Relaxed surfaces of Sc2AsS (R-3m)

Miller indices refer to the conventional cell with roughly a = 3.8 Å, c = 18.6 Å. A slab's termination, or an adsorbate's site, needn't be the most stable one. Unless it was free, the lattice is the bulk crystal's, which may come from another functional.

A (20-25) slab (14 As, 14 S and 28 Sc atoms), relaxed in r2SCAN:
56
Lattice="7.5682 0 0 -1.8921 13.4944 0 0 0 25.3884" pbc="T T F"
S 0 8.775 7.485
As 3.784 12.182 7.983
Sc 1.764 10.425 8.086
Sc 5.804 10.425 8.086
As 0.001 12.317 8.106
Sc -0.044 0.54 8.726
Sc 3.828 0.541 8.728
S 1.888 2.41 8.923
S 5.68 2.419 8.918
Sc 0.004 4.194 9.524
Sc 3.78 4.185 9.526
As 1.917 6.063 9.522
As 5.651 6.059 9.523
Sc -0.002 7.869 9.924
Sc 3.787 7.876 10.192
S 1.89 9.774 10.508
S 5.679 9.775 10.509
Sc 3.784 11.623 10.806
Sc -0.001 11.637 10.867
As 3.791 0.002 11.23
As 7.56 0.001 11.228
Sc 1.889 1.873 11.57
Sc 5.68 1.88 11.576
S 0.002 3.701 11.992
S 3.782 3.701 11.974
Sc 5.68 5.547 12.297
Sc 1.888 5.553 12.297
As -0.001 7.424 12.623
As 3.785 7.396 12.766
Sc 1.896 9.268 13.092
Sc 5.673 9.274 13.092
S 0.002 11.12 13.415
S 3.782 11.12 13.396
Sc 1.895 12.947 13.819
Sc 5.672 12.941 13.812
As 1.885 1.324 14.159
As 5.684 1.325 14.16
Sc 3.785 3.184 14.521
Sc 0 3.198 14.582
S 1.894 5.047 14.881
S 5.674 5.046 14.879
Sc -0.002 6.945 15.196
Sc 3.786 6.952 15.464
As 1.868 8.758 15.866
As 5.701 8.762 15.865
Sc 0.004 10.636 15.862
Sc 3.781 10.627 15.865
S 1.896 12.411 16.466
S 5.673 12.401 16.47
Sc 1.848 0.786 16.66
Sc 5.72 0.786 16.662
As 3.784 2.504 17.282
Sc 2.02 4.396 17.302
Sc 5.549 4.396 17.302
As 0 2.639 17.405
S 3.784 6.046 17.903
